Relaxed surfaces of TiHfC (P63/mmc)

Miller indices refer to the conventional cell with roughly a = 3.1 Å, c = 19.9 Å. A slab's termination, or an adsorbate's site, needn't be the most stable one. Unless it was free, the lattice is the bulk crystal's, which may come from another functional.

A (0001) slab (4 C, 4 Hf and 4 Ti atoms), relaxed in PBEsol with the first 5 atoms held:
12
Lattice="3.1455 0 0 -1.5728 2.7241 0 0 0 32.4139" pbc="T T F"
Ti 0 0 12.473
C 0 1.816 13.714
Hf 1.573 0.908 14.967
Ti 0 0 17.446
Hf 1.573 0.908 19.925
Ti 0 0 7.6
Hf 0 1.816 9.96
C 1.573 0.908 11.248
C 0 1.816 21.176
Ti 0 0 22.4
C 1.573 0.908 23.671
Hf 0 1.816 24.863

A (10-10) slab (16 C, 16 Hf and 16 Ti atoms), relaxed in PBEsol:
48
Lattice="3.1455 0 0 0 19.8928 0 0 0 28.6205" pbc="T T F"
Ti 0 4.973 7.966
Hf 1.573 2.407 8.5
Hf 1.573 7.54 8.5
C 0 1.187 9.332
C 0 8.759 9.332
Ti 1.573 4.973 10.182
Ti 1.573 0.069 10.388
Ti 1.573 9.877 10.388
Hf 0 2.56 11.145
Hf 0 7.386 11.145
C 0 11.183 11.103
C 0 18.656 11.103
Hf 1.573 12.422 11.97
Hf 1.573 17.417 11.97
C 1.573 1.26 12.074
C 1.573 8.686 12.074
Ti 0 0.03 12.976
Ti 0 4.973 12.963
Ti 0 9.916 12.976
Ti 0 14.92 13.256
C 1.573 11.194 13.819
C 1.573 18.645 13.819
Hf 1.573 2.507 13.902
Hf 1.573 7.439 13.902
Hf 0 12.454 14.718
Hf 0 17.385 14.718
C 0 1.248 14.801
C 0 8.699 14.801
Ti 1.573 4.973 15.365
Ti 1.573 9.977 15.644
Ti 1.573 19.862 15.644
Ti 1.573 14.92 15.657
C 0 11.207 16.547
C 0 18.632 16.547
Hf 0 2.475 16.65
Hf 0 7.471 16.65
C 1.573 1.237 17.518
C 1.573 8.709 17.518
Hf 1.573 12.506 17.476
Hf 1.573 17.333 17.476
Ti 0 10.016 18.232
Ti 0 19.823 18.232
Ti 0 14.92 18.439
C 1.573 11.134 19.289
C 1.573 18.705 19.289
Hf 0 12.353 20.12
Hf 0 17.486 20.12
Ti 1.573 14.92 20.654

A (10-12) slab (16 C, 16 Hf and 16 Ti atoms), relaxed in PBEsol with the first 18 atoms held:
48
Lattice="3.1455 0 0 0 20.6253 0 0 0 27.7029" pbc="T T F"
C 0 19.904 11.99
Hf 1.573 10.8 12.321
Ti 0 8.154 12.538
Ti 1.573 18.467 12.538
Hf 1.573 5.508 12.755
C 0 17.03 13.086
Hf 1.573 15.581 13.63
C 1.573 9.111 13.741
Ti 1.573 2.638 13.851
Ti 0 12.95 13.851
C 0 6.477 13.961
Hf 0 0.007 14.072
C 1.573 19.184 14.617
Hf 0 10.08 14.948
Ti 1.573 7.434 15.165
Ti 0 17.747 15.165
Hf 0 4.789 15.382
C 1.573 16.31 15.713
Hf 1.573 6.966 7.693
C 0 7.976 8.695
Hf 0 1.31 8.823
Ti 1.573 4.056 8.923
C 1.573 20.548 9.322
Ti 1.573 8.812 10.058
Ti 0 19.181 10.06
Hf 0 6.185 10.152
C 1.573 17.734 10.425
Hf 0 16.325 10.995
Ti 0 3.324 11.122
C 0 9.851 11.087
Hf 1.573 0.777 11.436
C 1.573 7.22 11.366
Ti 1.573 13.641 11.558
Ti 0 1.947 16.145
C 0 8.369 16.337
Hf 0 14.811 16.267
C 1.573 5.737 16.616
Ti 1.573 12.264 16.581
Hf 1.573 19.889 16.708
C 0 18.479 17.278
Ti 0 6.776 17.645
Hf 1.573 9.404 17.551
Ti 1.573 17.032 17.643
C 0 15.666 18.381
Ti 0 11.532 18.78
Hf 1.573 14.279 18.88
C 1.573 7.613 19.008
Hf 0 8.623 20.01

A (10-11) slab (16 C, 16 Hf and 16 Ti atoms), relaxed in PBEsol with the first 23 atoms held:
48
Lattice="3.1455 0 0 1.5728 20.0784 0 0 0 28.6081" pbc="T T F"
C 3.146 10.591 11.942
Ti 1.573 19.339 12.223
C 1.573 8.009 12.505
Ti 3.146 4.188 12.898
Hf 1.573 11.71 13.011
C 3.146 17.986 12.954
Hf 1.573 1.609 13.461
Ti 3.146 9.115 13.573
Hf 1.573 16.622 13.684
Hf 1.573 6.521 14.134
C 3.146 0.244 14.191
Ti 3.146 14.042 14.247
C 1.573 10.222 14.641
Ti 3.146 18.97 14.922
C 3.146 7.639 15.203
Ti 1.573 3.818 15.597
Hf 3.146 11.34 15.71
C 1.573 17.617 15.653
Hf 3.146 1.239 16.16
Ti 1.573 8.746 16.271
Hf 3.146 16.252 16.383
Hf 3.146 6.151 16.833
C 3.146 19.953 16.89
Ti 3.146 4.863 7.995
Hf 1.573 2.237 8.129
C 3.146 0.91 8.777
Hf 1.573 7.362 8.825
Ti 3.146 19.732 9.674
C 3.146 8.457 9.807
Ti 1.573 4.561 10.19
C 1.573 18.34 10.225
Hf 3.146 2.028 10.764
Ti 1.573 9.431 11.024
Hf 3.146 17.018 10.971
Hf 3.146 6.848 11.418
C 1.573 0.607 11.497
Ti 1.573 14.429 11.884
Ti 1.573 13.736 17.029
C 3.146 9.826 17.31
Ti 1.573 18.604 17.468
C 1.573 7.244 17.922
Hf 1.573 11.018 18.374
C 3.146 17.341 18.38
Ti 3.146 8.418 18.814
Hf 1.573 16.033 19.048
Ti 3.146 13.289 19.305
C 1.573 9.421 20.049
Hf 3.146 10.554 20.908
